Relaxed structures: Pbcn CaB2O4(001) on F-43m InP(110)

1 cell of CaB2O4(001) on 2 of InP(110), with [010] along [1-10]; the film is strained by +1.3% and −2.7% in the plane and −0.1% along its normal. The learned potential PET-MAD placed the film on the substrate, for up to three pairs of terminations. DFT then relaxed up to 6 Å on each side of the interface, with the rest of the substrate held and the rest of the film rigid, and the same atoms of each slab alone.

The strained slab of Pbcn CaB2O4(001) alone (24 B, 12 Ca and 48 O atoms), relaxed in r2SCAN+rVV10:
84
Lattice="4.162 0 0 0 11.772 0 0 0 30.24" pbc="T T F"
O 4.015 0.329 6.762
B 3.605 1.585 6.773
O 2.226 1.793 6.818
O 0.145 2.783 6.812
B 1.524 2.99 6.773
O 1.935 4.246 6.763
Ca 3.922 5.133 7.531
Ca 1.84 11.213 7.532
O 0.289 7.657 7.76
O 2.37 8.69 7.76
B 1.652 7.531 8.047
B 3.733 8.816 8.047
O 2.102 6.376 8.509
O 0.02 9.971 8.508
O 1.882 0.371 9.604
O 3.965 4.201 9.603
B 2.314 1.608 9.821
B 0.233 2.964 9.821
O 3.684 1.786 9.957
O 1.603 2.787 9.96
Ca 2.031 5.262 10.556
Ca 4.112 11.083 10.558
O 3.705 8.675 11.249
O 1.624 7.671 11.252
B 0.251 7.492 11.35
B 2.332 8.854 11.352
O 3.981 6.247 11.499
O 1.9 10.099 11.503
O 4.129 0.374 12.645
O 2.048 4.201 12.645
B 3.697 1.609 12.847
B 1.616 2.966 12.847
O 2.326 1.788 12.986
O 0.245 2.787 12.977
Ca 3.977 5.231 13.596
Ca 1.898 11.116 13.601
O 0.245 7.675 14.216
O 2.328 8.672 14.217
B 1.616 7.495 14.348
B 3.698 8.853 14.351
O 2.048 6.26 14.552
O 4.128 10.089 14.553
O 1.89 0.37 15.697
O 3.969 4.202 15.69
B 2.321 1.607 15.896
B 0.241 2.967 15.894
O 3.693 1.79 16.028
O 1.611 2.784 16.028
Ca 2.039 5.23 16.645
Ca 4.12 11.116 16.649
O 1.61 7.674 17.27
O 3.689 8.671 17.262
B 0.238 7.493 17.397
B 2.319 8.852 17.4
O 3.97 6.257 17.597
O 1.89 10.088 17.603
O 4.129 0.374 18.742
O 2.048 4.201 18.742
B 3.691 1.613 18.906
B 1.61 2.963 18.906
O 2.319 1.785 19.018
O 0.239 2.792 19.009
Ca 3.986 5.199 19.696
Ca 1.907 11.148 19.701
O 0.245 7.675 20.295
O 2.326 8.672 20.299
B 1.615 7.495 20.428
B 3.696 8.852 20.43
O 2.044 6.256 20.628
O 4.125 10.092 20.631
O 1.856 0.479 21.747
O 3.934 4.09 21.738
B 2.302 1.641 22.191
B 0.22 2.931 22.187
O 3.663 1.772 22.469
O 1.581 2.801 22.466
Ca 2.095 5.323 22.705
Ca 0.013 11.021 22.71
O 1.712 7.677 23.438
O 3.793 8.665 23.434
O 4.088 6.212 23.469
B 0.335 7.468 23.475
B 2.416 8.874 23.478
O 2.006 10.131 23.477
